Relaxed point defects in BiSm3O6 (Ia-3)

Each is one defect in a periodic cell, named by the atoms that it adds and removes. Nearby atoms may have rearranged, and its site needn't be the most stable one. Unless it was free, the lattice is the bulk crystal's, which may come from another functional.

O in place of one Sm atom (Bi8O49Sm23, charge -1), loosely relaxed in r2SCAN:
80
Lattice="0 0 -10.975 0 10.975 0 10.975 0 0" pbc="T T T"
Sm 8.233 0.4 -10.932
Sm 5.477 2.789 -10.668
Sm 10.961 8.362 -10.559
O 7.058 4.264 -9.898
O 1.496 6.79 -9.854
O 3.838 1.354 -9.775
O 9.572 1.924 -9.789
O 8.972 9.455 -9.79
O 4.379 9.387 -9.731
O 1.197 3.86 -9.621
O 6.723 7.249 -9.634
O 4.202 4.406 -9.454
O 6.753 1.203 -9.381
O 1.473 9.675 -9.412
O 9.53 6.784 -9.21
Bi 8.115 8.199 -8.359
Sm 5.137 0.037 -8.296
Sm 5.823 5.451 -8.272
Bi 2.74 8.263 -8.339
Bi 8.278 2.693 -8.24
Bi 2.74 2.767 -8.165
Sm 0.348 5.512 -8.209
O 6.894 9.695 -7.362
O 9.663 4.335 -7.169
O 1.485 1.357 -7.076
O 4.28 6.617 -7.042
O 7.255 6.895 -6.859
O 4.417 1.601 -6.779
O 1.249 7.179 -6.843
O 10.262 9.81 -6.759
O 6.589 4.037 -6.723
O 1.605 4.263 -6.674
O 3.895 9.635 -6.72
O 9.361 8.636 -6.634
O 9.099 1.557 -6.522
Sm 10.97 2.68 -5.919
Sm 5.486 8.227 -5.874
Sm 8.339 10.641 -5.599
Sm 2.748 0.353 -5.529
Sm 8.291 5.15 -5.515
Sm 2.794 5.838 -5.505
Sm 5.533 2.763 -5.142
Sm 0.109 8.224 -5.131
O 7.141 1.282 -4.317
O 3.917 4.21 -4.334
O 9.371 6.805 -4.296
O 6.708 9.371 -4.27
O 1.722 9.653 -4.26
O 1.152 1.609 -4.206
O 9.838 3.893 -4.213
O 4.351 7.18 -4.146
O 1.348 6.666 -3.88
O 9.678 9.792 -3.864
O 4.16 1.213 -3.849
O 6.876 4.31 -3.808
Sm 0.363 0.021 -2.754
Sm 5.869 0.026 -2.794
Bi 8.29 2.725 -2.797
Bi 2.724 2.765 -2.792
Sm 10.649 5.504 -2.751
Bi 8.281 8.271 -2.8
Sm 5.17 5.488 -2.738
Bi 2.75 8.24 -2.715
O 4.175 9.795 -1.679
O 9.707 1.149 -1.605
O 1.307 4.327 -1.63
O 6.822 6.663 -1.596
O 4.275 3.843 -1.374
O 6.711 1.661 -1.338
O 9.838 7.159 -1.294
O 1.151 9.385 -1.298
O 7.136 9.709 -1.27
O 1.682 1.348 -1.227
O 9.363 4.192 -1.225
O 3.908 6.808 -1.151
Sm 5.519 8.298 -0.414
Sm 0.015 2.747 -0.325
Sm 8.263 5.821 -0.066
Sm 2.72 5.168 -0.016
Sm 2.75 10.668 0.001

O in place of one Sm atom (Bi8O49Sm23, charge -3), loosely relaxed in r2SCAN:
80
Lattice="0 0 -10.975 0 10.975 0 10.975 0 0" pbc="T T T"
Sm 8.265 0.399 -10.95
Sm 2.75 5.159 -10.972
Sm 2.75 10.663 -10.954
Sm 5.5 2.781 -10.639
Sm 10.973 8.323 -10.6
O 9.137 9.501 -10.122
O 7.102 4.218 -9.851
O 3.824 1.374 -9.777
O 9.584 1.936 -9.786
O 1.606 6.77 -9.808
O 6.677 7.146 -9.7
O 4.389 9.394 -9.71
O 1.2 3.858 -9.629
O 6.757 1.175 -9.376
O 4.221 4.393 -9.439
O 1.469 9.68 -9.427
O 9.629 6.711 -9.309
Bi 8.183 8.304 -8.417
Bi 2.729 8.268 -8.31
Sm 5.131 0.033 -8.238
Bi 8.268 2.67 -8.215
Bi 2.734 2.769 -8.159
Sm 0.344 5.523 -8.228
Sm 5.85 5.491 -8.241
O 9.651 4.34 -7.163
O 1.459 1.356 -7.077
O 4.222 6.635 -7.075
O 6.76 9.876 -7.124
O 4.368 1.63 -6.767
O 1.216 7.178 -6.826
O 10.067 9.632 -6.809
O 6.598 3.956 -6.737
O 1.605 4.26 -6.662
O 7.1 6.815 -6.725
O 3.832 9.656 -6.7
O 9.132 1.526 -6.49
O 9.172 8.49 -6.325
Sm 10.951 2.7 -5.906
Sm 5.525 8.243 -5.872
Sm 8.296 10.621 -5.563
Sm 2.729 0.361 -5.525
Sm 8.241 5.193 -5.531
Sm 2.78 5.856 -5.511
Sm 5.524 2.755 -5.136
Sm 0.065 8.229 -5.111
O 7.103 1.285 -4.293
O 3.891 4.204 -4.33
O 1.71 9.672 -4.26
O 1.15 1.637 -4.188
O 9.826 3.878 -4.204
O 9.33 6.784 -4.212
O 4.336 7.163 -4.154
O 6.701 9.321 -4.171
O 1.331 6.657 -3.874
O 4.138 1.207 -3.84
O 6.847 4.317 -3.831
O 9.705 9.812 -3.811
Sm 5.85 0.014 -2.77
Bi 8.272 2.737 -2.792
Bi 2.733 2.768 -2.776
Sm 5.167 5.504 -2.751
Sm 0.371 0.025 -2.742
Sm 10.638 5.486 -2.749
Bi 2.752 8.251 -2.719
Bi 8.29 8.279 -2.747
O 4.145 9.797 -1.674
O 9.707 1.192 -1.64
O 1.322 4.328 -1.618
O 6.832 6.675 -1.644
O 6.68 1.68 -1.352
O 4.304 3.844 -1.367
O 9.867 7.101 -1.302
O 1.184 9.376 -1.325
O 1.676 1.352 -1.203
O 9.349 4.178 -1.22
O 3.9 6.8 -1.166
O 7.057 9.73 -1.231
Sm 5.522 8.268 -0.385
Sm 0.007 2.759 -0.323
Sm 8.259 5.837 -0.023

O in place of one Sm atom (Bi8O49Sm23, charge -5), loosely relaxed in r2SCAN:
80
Lattice="0 0 -10.975 0 10.975 0 10.975 0 0" pbc="T T T"
Sm 2.808 5.126 -10.952
Sm 8.265 5.841 -10.915
Sm 2.747 10.637 -10.95
Sm 8.317 0.341 -10.816
Sm 0.081 8.172 -10.666
Sm 5.546 2.814 -10.634
O 9.256 9.34 -10.415
O 7.113 4.205 -9.85
O 3.781 1.348 -9.776
O 9.582 2.092 -9.798
O 1.738 6.723 -9.765
O 6.627 7.067 -9.768
O 4.367 9.38 -9.702
O 1.25 3.814 -9.635
O 6.591 1.21 -9.456
O 4.256 4.373 -9.395
O 9.774 6.602 -9.416
O 1.45 9.628 -9.443
Bi 8.341 8.8 -8.365
O 8.586 10.964 -8.367
Bi 2.737 8.226 -8.282
Sm 5.111 0 -8.227
Bi 2.772 2.759 -8.167
Sm 0.343 5.474 -8.227
Sm 5.954 5.495 -8.231
Bi 8.306 2.19 -8.109
O 9.742 4.339 -7.063
O 4.241 6.621 -7.087
O 1.482 1.349 -7.042
O 6.635 9.793 -7.001
O 1.222 7.15 -6.817
O 4.392 1.589 -6.744
O 6.617 3.923 -6.686
O 1.715 4.251 -6.666
O 9.611 8.973 -6.658
O 3.804 9.639 -6.666
O 7.107 6.772 -6.598
O 9.284 1.54 -6.144
Sm 0.068 2.778 -5.823
Sm 5.546 8.177 -5.83
Sm 8.307 10.608 -5.59
Sm 2.757 0.345 -5.506
Sm 8.258 5.131 -5.538
Sm 2.805 5.856 -5.512
Sm 5.544 2.743 -5.126
Sm 0.008 8.203 -5.129
O 7.03 1.217 -4.327
O 3.913 4.195 -4.31
O 1.68 9.647 -4.302
O 9.893 3.916 -4.165
O 9.304 6.841 -4.219
O 1.209 1.637 -4.128
O 4.351 7.109 -4.134
O 6.743 9.269 -4.102
O 1.337 6.632 -3.893
O 9.738 9.846 -3.894
O 4.133 1.201 -3.783
O 6.886 4.246 -3.762
Bi 2.762 2.747 -2.76
Bi 8.321 2.673 -2.784
Sm 10.66 5.482 -2.754
Sm 0.377 0.003 -2.739
Sm 5.883 0.002 -2.737
Sm 5.214 5.491 -2.746
Bi 2.771 8.243 -2.74
Bi 8.324 8.295 -2.663
O 6.881 6.732 -1.711
O 4.132 9.788 -1.692
O 9.75 1.127 -1.559
O 1.326 4.35 -1.582
O 6.744 1.712 -1.375
O 4.334 3.865 -1.367
O 1.223 9.332 -1.371
O 9.308 4.139 -1.273
O 9.896 7.037 -1.342
O 1.69 1.338 -1.193
O 3.904 6.791 -1.187
O 7.01 9.766 -1.143
Sm 0.01 2.779 -0.347
Sm 5.533 8.236 -0.349

O in place of one Sm atom (Bi8O49Sm23, charge +2, atomic moments summing to 0.9 μB), loosely relaxed in r2SCAN:
80
Lattice="0 0 -10.975 0 10.975 0 10.975 0 0" pbc="T T T"
Sm 8.256 0.345 -10.943
Sm 2.677 10.642 -10.928
Sm 5.468 2.746 -10.659
Sm 10.924 8.276 -10.564
O 9.067 9.424 -9.917
O 9.487 2.037 -9.803
O 3.811 1.346 -9.721
O 7.211 4.118 -9.694
O 1.785 6.823 -9.651
O 1.283 3.841 -9.601
O 6.785 7.178 -9.594
O 4.202 9.125 -9.562
O 4.32 4.415 -9.518
O 6.746 1.175 -9.353
O 9.717 6.619 -9.362
O 1.455 9.571 -9.237
Bi 8.156 2.706 -8.312
Bi 2.699 8.219 -8.26
Bi 8.266 8.202 -8.308
Sm 0.358 5.419 -8.233
Sm 5.834 5.503 -8.24
Sm 5.135 10.933 -8.247
Bi 2.859 2.775 -8.142
O 4.019 6.782 -7.313
O 10.338 10.939 -7.292
O 9.576 4.155 -7.223
O 1.564 1.446 -7.092
O 6.768 9.731 -7.138
O 1.247 7.32 -6.915
O 6.599 3.847 -6.825
O 3.64 9.528 -6.816
O 9.857 9.672 -6.814
O 9.529 1.014 -6.712
O 4.441 1.458 -6.749
O 1.51 4.327 -6.565
O 6.933 6.721 -6.551
Sm 0.078 2.73 -5.876
Sm 5.451 8.22 -5.839
Sm 2.715 0.331 -5.504
Sm 8.209 5.101 -5.493
Sm 2.74 5.88 -5.458
Sm 8.064 10.56 -5.377
Sm 5.484 2.722 -5.127
Sm 0.043 8.279 -5.12
O 3.866 4.207 -4.373
O 9.383 6.804 -4.418
O 7.134 1.304 -4.323
O 1.641 9.65 -4.251
O 1.149 1.579 -4.205
O 9.802 3.822 -4.208
O 4.275 7.15 -4.167
O 6.557 9.352 -4.166
O 1.311 6.72 -3.9
O 9.625 9.76 -3.857
O 4.129 1.195 -3.821
O 6.833 4.28 -3.84
Bi 2.71 2.752 -2.776
Sm 5.15 5.472 -2.774
Sm 10.627 5.487 -2.799
Sm 0.333 0.007 -2.726
Sm 5.788 0.015 -2.69
Bi 8.284 2.737 -2.728
Bi 2.747 8.247 -2.692
Bi 8.215 8.19 -2.71
O 9.694 1.176 -1.585
O 1.288 4.36 -1.611
O 6.795 6.628 -1.567
O 4.158 9.807 -1.508
O 4.289 3.812 -1.385
O 6.698 1.628 -1.308
O 9.791 7.136 -1.337
O 1.666 1.331 -1.195
O 9.342 4.187 -1.247
O 3.883 6.804 -1.205
O 1.143 9.375 -1.24
O 7.108 9.637 -1.235
Sm 0.028 2.78 -0.326
Sm 5.508 8.202 -0.337
Sm 2.794 5.151 -0.026
Sm 8.292 5.795 -0.019

O in place of one Sm atom (Bi8O49Sm23, charge -2, atomic moments summing to 0.9 μB), loosely relaxed in r2SCAN:
80
Lattice="0 0 -10.975 0 10.975 0 10.975 0 0" pbc="T T T"
Sm 2.758 10.666 -10.959
Sm 8.257 0.405 -10.935
Sm 5.482 2.788 -10.633
Sm 10.974 8.334 -10.596
O 9.137 9.519 -10.087
O 3.852 1.381 -9.778
O 9.541 2.029 -9.766
O 7.177 4.167 -9.765
O 1.603 6.77 -9.809
O 6.662 7.098 -9.707
O 4.401 9.392 -9.705
O 1.216 3.859 -9.627
O 4.251 4.408 -9.459
O 1.479 9.679 -9.43
O 6.793 1.252 -9.281
O 9.628 6.715 -9.316
Bi 8.172 8.297 -8.425
Bi 2.729 8.269 -8.316
Sm 5.127 0.026 -8.219
Bi 8.228 2.735 -8.228
Bi 2.741 2.778 -8.153
Sm 0.343 5.531 -8.241
Sm 5.847 5.504 -8.23
O 9.611 4.302 -7.224
O 1.463 1.36 -7.092
O 4.219 6.61 -7.063
O 6.754 9.858 -7.125
O 4.365 1.631 -6.767
O 6.69 3.846 -6.823
O 1.208 7.169 -6.826
O 10.083 9.667 -6.783
O 1.559 4.247 -6.651
O 7.092 6.786 -6.701
O 3.833 9.657 -6.699
O 9.044 1.566 -6.57
O 9.182 8.514 -6.351
Sm 10.95 2.679 -5.928
Sm 5.511 8.234 -5.86
Sm 8.275 10.617 -5.568
Sm 2.727 0.359 -5.524
Sm 8.262 5.19 -5.512
Sm 2.761 5.848 -5.504
Sm 5.529 2.727 -5.138
Sm 0.065 8.236 -5.113
O 3.908 4.194 -4.353
O 7.115 1.282 -4.276
O 1.703 9.68 -4.256
O 1.133 1.629 -4.202
O 9.83 3.869 -4.221
O 9.337 6.781 -4.221
O 4.32 7.159 -4.155
O 6.699 9.328 -4.176
O 6.852 4.312 -3.873
O 1.33 6.664 -3.864
O 4.149 1.212 -3.843
O 9.689 9.818 -3.807
Sm 5.851 0.006 -2.756
Bi 8.276 2.733 -2.782
Bi 2.729 2.77 -2.788
Sm 5.166 5.505 -2.768
Sm 10.642 5.489 -2.753
Sm 0.363 0.023 -2.736
Bi 2.746 8.253 -2.721
Bi 8.287 8.279 -2.749
O 4.153 9.794 -1.667
O 9.702 1.192 -1.595
O 1.315 4.325 -1.613
O 6.834 6.657 -1.644
O 4.307 3.84 -1.377
O 6.684 1.675 -1.324
O 9.855 7.102 -1.299
O 1.183 9.384 -1.32
O 1.683 1.36 -1.209
O 9.35 4.181 -1.227
O 3.902 6.796 -1.179
O 7.07 9.731 -1.215
Sm 5.518 8.257 -0.389
Sm 0.024 2.777 -0.324
Sm 2.752 5.166 -0.008
Sm 8.275 5.838 -0.029

O in place of one Sm atom (Bi8O49Sm23, charge -4, atomic moments summing to 0.8 μB), loosely relaxed in r2SCAN:
80
Lattice="0 0 -10.975 0 10.975 0 10.975 0 0" pbc="T T T"
Sm 2.793 5.124 -10.962
Sm 2.758 10.64 -10.954
Sm 8.269 5.839 -10.943
Sm 8.301 0.348 -10.795
Sm 5.544 2.801 -10.626
Sm 0.08 8.215 -10.644
O 9.271 9.399 -10.218
O 3.778 1.371 -9.774
O 7.16 4.177 -9.808
O 1.661 6.705 -9.797
O 6.635 7.05 -9.771
O 9.615 1.985 -9.744
O 4.398 9.389 -9.721
O 1.238 3.817 -9.625
O 6.619 1.194 -9.443
O 4.265 4.383 -9.411
O 1.492 9.625 -9.427
O 9.686 6.686 -9.32
Bi 8.334 8.5 -8.362
Bi 2.773 8.225 -8.299
Sm 5.108 0.007 -8.238
Bi 2.771 2.76 -8.165
Sm 0.351 5.492 -8.231
Sm 5.936 5.491 -8.23
O 8.416 10.942 -8.203
Bi 8.311 2.481 -8.099
O 9.679 4.291 -7.155
O 4.263 6.602 -7.059
O 1.49 1.356 -7.043
O 6.633 9.81 -7.033
O 1.245 7.163 -6.836
O 4.395 1.592 -6.746
O 6.639 3.923 -6.695
O 1.659 4.276 -6.667
O 9.626 8.957 -6.703
O 3.783 9.614 -6.696
O 7.152 6.796 -6.643
O 9.26 1.587 -6.234
Sm 0.078 2.763 -5.824
Sm 5.548 8.187 -5.848
Sm 8.321 10.624 -5.664
Sm 2.754 0.339 -5.514
Sm 8.271 5.14 -5.518
Sm 2.797 5.854 -5.504
Sm 5.539 2.734 -5.12
Sm 0.02 8.218 -5.149
O 7.071 1.233 -4.32
O 3.905 4.19 -4.314
O 1.686 9.647 -4.292
O 9.896 3.932 -4.187
O 9.335 6.833 -4.239
O 1.208 1.631 -4.133
O 4.352 7.13 -4.141
O 6.745 9.271 -4.128
O 1.339 6.649 -3.879
O 9.734 9.843 -3.919
O 4.152 1.183 -3.806
O 6.883 4.26 -3.784
Bi 8.31 2.661 -2.778
Sm 5.202 5.491 -2.751
Sm 0.361 0.002 -2.744
Bi 2.763 2.736 -2.749
Sm 10.663 5.484 -2.74
Bi 2.769 8.244 -2.741
Bi 8.309 8.308 -2.714
Sm 5.895 10.974 -2.748
O 6.882 6.71 -1.705
O 4.154 9.795 -1.685
O 9.726 1.122 -1.56
O 1.331 4.318 -1.599
O 6.743 1.707 -1.369
O 4.345 3.856 -1.36
O 1.213 9.347 -1.358
O 9.89 7.047 -1.303
O 1.683 1.331 -1.198
O 9.335 4.136 -1.239
O 3.903 6.787 -1.181
O 7.068 9.742 -1.168
Sm 5.539 8.238 -0.371
Sm 0.012 2.746 -0.325

O in place of one Bi atom (Bi7O49Sm24, charge -1), loosely relaxed in r2SCAN:
80
Lattice="0 0 -10.975 0 10.975 0 10.975 0 0" pbc="T T T"
Sm 8.219 5.782 -10.965
Sm 2.701 5.095 -10.947
Sm 10.908 8.207 -10.663
Sm 5.445 2.695 -10.617
O 4.047 1.098 -9.981
O 0.896 4.166 -9.913
O 9.982 1.397 -9.809
O 7.131 4.157 -9.81
O 9.32 9.555 -9.788
O 4.296 4.463 -9.673
O 1.77 6.938 -9.723
O 6.703 7.163 -9.665
O 4.13 9.136 -9.641
O 9.683 6.644 -9.396
O 6.884 1.159 -9.333
O 1.373 9.672 -9.224
Sm 5.136 0.021 -8.292
Bi 8.333 2.768 -8.316
Bi 2.703 8.262 -8.294
Sm 5.701 5.305 -8.161
Sm 0.345 5.448 -8.226
Bi 8.192 8.127 -8.24
Sm 10.633 10.943 -8.157
O 4.056 6.927 -7.462
O 6.748 9.695 -7.184
O 9.646 4.33 -7.143
O 6.932 3.588 -6.886
O 1.31 7.343 -6.933
O 3.616 9.572 -6.86
O 1.143 0.983 -6.839
O 9.739 9.34 -6.756
O 9.262 1.301 -6.735
O 7.014 6.747 -6.637
O 4.605 1.188 -6.536
O 1.338 4.362 -6.493
O 4.595 4.637 -6.36
Sm 0.008 2.75 -5.858
Sm 5.457 8.213 -5.911
Sm 2.835 5.714 -5.662
Sm 2.747 0.354 -5.536
Sm 8.195 5.083 -5.527
Sm 8.137 10.644 -5.539
Sm 5.365 2.871 -5.299
Sm 10.97 8.254 -5.174
O 9.378 6.754 -4.385
O 1.615 9.683 -4.302
O 7.143 1.311 -4.233
O 9.717 3.794 -4.186
O 4.272 7.114 -4.191
O 6.551 9.37 -4.236
O 1.287 1.773 -4.057
O 3.536 4.073 -4.059
O 6.717 4.317 -3.891
O 9.606 9.752 -3.868
O 1.317 6.712 -3.839
O 4.054 1.321 -3.624
Bi 8.135 2.716 -2.77
Sm 5.071 5.45 -2.774
Sm 10.611 5.448 -2.838
Bi 2.717 8.152 -2.828
Bi 8.178 8.177 -2.802
Sm 0.293 10.95 -2.783
Sm 5.81 0.006 -2.712
Bi 2.705 2.71 -2.724
O 1.369 4.136 -1.861
O 9.625 1.175 -1.722
O 6.735 6.585 -1.628
O 4.195 9.766 -1.562
O 4.141 3.638 -1.406
O 9.758 7.15 -1.399
O 1.76 1.374 -1.311
O 6.673 1.572 -1.287
O 1.063 9.445 -1.288
O 9.421 4.213 -1.191
O 3.798 6.735 -1.249
O 7.132 9.584 -1.23
Sm 10.945 2.742 -0.371
Sm 5.465 8.13 -0.361
Sm 8.263 0.29 -0.005
Sm 2.759 10.619 -0.036

O in place of one Bi atom (Bi7O49Sm24, charge -3), loosely relaxed in r2SCAN:
80
Lattice="0 0 -10.975 0 10.975 0 10.975 0 0" pbc="T T T"
Sm 2.789 10.645 -10.961
Sm 2.713 5.108 -10.938
Sm 0.029 8.207 -10.672
Sm 5.424 2.734 -10.617
O 4.011 1.187 -9.953
O 9.355 9.617 -9.864
O 0.966 4.065 -9.801
O 7.219 4.138 -9.82
O 1.637 6.821 -9.81
O 9.796 1.593 -9.697
O 6.711 7.096 -9.693
O 4.342 9.273 -9.692
O 4.324 4.498 -9.569
O 6.834 1.124 -9.373
O 9.684 6.666 -9.36
O 1.322 9.757 -9.376
Sm 5.123 0.036 -8.278
Bi 8.225 2.696 -8.267
Sm 5.837 5.449 -8.289
Bi 2.776 8.201 -8.264
Bi 8.232 8.22 -8.265
Sm 0.338 5.466 -8.218
Sm 10.651 10.942 -8.245
O 9.621 4.222 -7.224
O 6.812 9.764 -7.155
O 4.225 6.644 -7.134
O 1.179 0.948 -6.963
O 6.666 3.844 -6.826
O 1.262 7.208 -6.828
O 9.778 9.3 -6.818
O 9.279 1.251 -6.696
O 4.514 1.423 -6.675
O 1.656 4.129 -6.674
O 7.181 6.803 -6.692
O 3.843 9.585 -6.688
Sm 0.003 2.611 -5.858
Sm 5.511 8.215 -5.879
Sm 2.784 0.352 -5.571
O 0.806 4.762 -5.59
Sm 8.254 5.088 -5.547
Sm 2.803 5.87 -5.455
Sm 8.213 10.598 -5.509
Sm 5.485 2.702 -5.176
Sm 0.047 8.236 -5.167
O 9.413 6.741 -4.394
O 7.162 1.31 -4.292
O 3.856 4.16 -4.33
O 1.645 9.677 -4.317
O 1.178 1.612 -4.159
O 9.668 3.703 -4.169
O 4.372 7.096 -4.193
O 6.666 9.317 -4.192
O 6.799 4.352 -3.904
O 9.655 9.755 -3.861
O 4.195 1.171 -3.807
O 1.369 6.782 -3.768
Sm 10.677 5.411 -2.863
Sm 0.353 0 -2.76
Bi 2.755 2.727 -2.763
Bi 8.242 8.167 -2.781
Bi 2.77 8.272 -2.768
Bi 8.192 2.766 -2.732
Sm 5.138 5.456 -2.75
Sm 5.842 10.965 -2.739
O 9.625 1.179 -1.7
O 1.331 4.268 -1.726
O 6.82 6.604 -1.637
O 4.235 9.804 -1.591
O 4.304 3.802 -1.381
O 9.836 7.077 -1.392
O 1.204 9.3 -1.369
O 6.623 1.551 -1.285
O 1.617 1.283 -1.192
O 9.397 4.186 -1.232
O 3.836 6.797 -1.211
O 7.19 9.575 -1.228
Sm 5.491 8.186 -0.363
Sm 0.023 2.756 -0.343
Sm 8.231 0.322 -0.03
Sm 8.287 5.801 -0.018

O in place of one Bi atom (Bi7O49Sm24, charge -5), loosely relaxed in r2SCAN:
80
Lattice="0 0 -10.975 0 10.975 0 10.975 0 0" pbc="T T T"
Sm 8.201 5.823 -10.961
Sm 2.663 5.152 -10.944
Sm 2.743 10.669 -10.935
Sm 5.38 2.798 -10.619
Sm 10.927 8.232 -10.637
O 4.004 1.195 -9.957
O 0.968 4.074 -9.821
O 7.067 4.224 -9.814
O 1.652 6.893 -9.768
O 9.257 9.611 -9.825
O 9.771 1.556 -9.719
O 6.678 7.19 -9.656
O 4.218 9.231 -9.652
O 4.231 4.54 -9.558
O 6.787 1.203 -9.489
O 9.682 6.63 -9.421
O 1.236 9.813 -9.401
Sm 5.749 5.527 -8.302
Sm 10.612 0.04 -8.225
Sm 0.303 5.42 -8.198
Bi 8.208 8.198 -8.203
Bi 2.684 8.299 -8.229
Sm 5.115 0.243 -8.112
Bi 7.996 2.599 -8.071
O 6.729 9.613 -7.283
O 4.08 6.712 -7.155
O 9.57 4.324 -7.088
O 1.117 0.998 -6.945
O 6.701 1.295 -6.772
O 6.573 4.029 -6.831
O 1.074 7.187 -6.784
O 9.696 9.42 -6.766
O 9.382 1.351 -6.694
O 4.064 1.66 -6.727
O 7.068 6.829 -6.639
O 3.845 9.712 -6.632
O 1.407 4.334 -6.496
Sm 0.025 2.742 -5.853
Sm 5.411 8.242 -5.874
Sm 8.019 10.779 -5.663
Sm 2.679 0.406 -5.532
Sm 8.17 5.153 -5.516
Sm 2.65 5.837 -5.51
Sm 5.498 2.6 -5.319
Sm 10.897 8.299 -5.15
O 3.722 4.174 -4.286
O 9.31 6.812 -4.346
O 6.556 9.429 -4.25
O 1.53 9.681 -4.29
O 4.286 7.123 -4.184
O 7.195 1.334 -4.103
O 1.13 1.674 -4.106
O 9.715 3.839 -4.15
O 6.715 4.326 -3.913
O 4.194 1.172 -3.847
O 1.268 6.721 -3.833
O 9.553 9.78 -3.776
Bi 2.755 2.762 -2.771
Sm 5.075 5.47 -2.785
Sm 10.588 5.476 -2.775
Bi 2.689 8.267 -2.763
Bi 8.167 8.252 -2.82
Sm 0.282 0.029 -2.739
Sm 5.798 0.03 -2.715
Bi 8.12 2.788 -2.7
O 1.299 4.287 -1.754
O 9.563 1.227 -1.699
O 6.712 6.605 -1.593
O 4.143 9.796 -1.613
O 4.257 3.87 -1.367
O 9.729 7.193 -1.396
O 1.13 9.304 -1.354
O 6.593 1.653 -1.302
O 3.764 6.834 -1.223
O 7.084 9.627 -1.21
O 1.523 1.267 -1.139
O 9.388 4.258 -1.149
Sm 10.941 2.763 -0.311
Sm 5.426 8.213 -0.341
Sm 8.196 0.355 -0.016

O in place of one Bi atom (Bi7O49Sm24, charge -2, atomic moments summing to 0.9 μB), loosely relaxed in r2SCAN:
80
Lattice="0 0 -10.975 0 10.975 0 10.975 0 0" pbc="T T T"
Sm 8.211 5.789 -10.97
Sm 2.717 5.094 -10.945
Sm 10.914 8.181 -10.668
Sm 5.444 2.724 -10.618
O 4.065 1.085 -10.033
O 0.902 4.156 -9.883
O 9.948 1.414 -9.798
O 7.131 4.164 -9.806
O 9.344 9.561 -9.824
O 1.77 6.931 -9.71
O 6.689 7.16 -9.666
O 4.266 4.431 -9.601
O 4.134 9.134 -9.633
O 9.677 6.64 -9.38
O 6.891 1.163 -9.326
O 1.368 9.664 -9.227
Sm 5.126 0.035 -8.306
Bi 8.337 2.765 -8.316
Bi 8.186 8.139 -8.251
Bi 2.707 8.262 -8.29
Sm 5.71 5.307 -8.164
Sm 0.356 5.44 -8.206
Sm 10.628 10.947 -8.175
O 4.055 6.924 -7.461
O 6.74 9.713 -7.18
O 9.651 4.332 -7.133
O 1.149 0.993 -6.897
O 6.935 3.582 -6.885
O 1.314 7.35 -6.923
O 3.632 9.571 -6.85
O 9.742 9.329 -6.772
O 9.264 1.296 -6.738
O 7.055 6.766 -6.66
O 4.535 1.263 -6.626
O 1.359 4.353 -6.481
O 4.673 4.716 -6.306
Sm 0.024 2.73 -5.857
Sm 5.461 8.202 -5.909
Sm 2.851 5.714 -5.633
Sm 2.733 0.363 -5.543
Sm 8.196 5.077 -5.521
Sm 8.146 10.635 -5.541
Sm 5.35 2.862 -5.301
Sm 10.969 8.249 -5.163
O 9.365 6.757 -4.381
O 7.141 1.304 -4.263
O 1.606 9.676 -4.309
O 9.725 3.796 -4.189
O 4.284 7.135 -4.205
O 6.571 9.351 -4.236
O 1.224 1.698 -4.09
O 3.576 4.099 -4.065
O 6.729 4.309 -3.882
O 9.604 9.753 -3.872
O 4.12 1.242 -3.751
O 1.308 6.711 -3.846
Bi 8.136 2.717 -2.777
Sm 10.621 5.436 -2.824
Sm 5.068 5.454 -2.775
Bi 2.703 8.176 -2.818
Bi 8.18 8.181 -2.802
Sm 0.299 10.962 -2.764
Sm 5.807 0.01 -2.737
Bi 2.732 2.692 -2.695
O 1.339 4.2 -1.784
O 9.598 1.164 -1.719
O 6.742 6.606 -1.627
O 4.187 9.774 -1.575
O 4.246 3.761 -1.359
O 9.758 7.125 -1.387
O 6.662 1.579 -1.3
O 1.098 9.344 -1.32
O 1.602 1.279 -1.194
O 9.366 4.201 -1.207
O 3.795 6.763 -1.235
O 7.131 9.581 -1.223
Sm 10.942 2.75 -0.363
Sm 5.46 8.142 -0.367
Sm 8.251 0.293 -0.016
Sm 2.736 10.61 -0.039
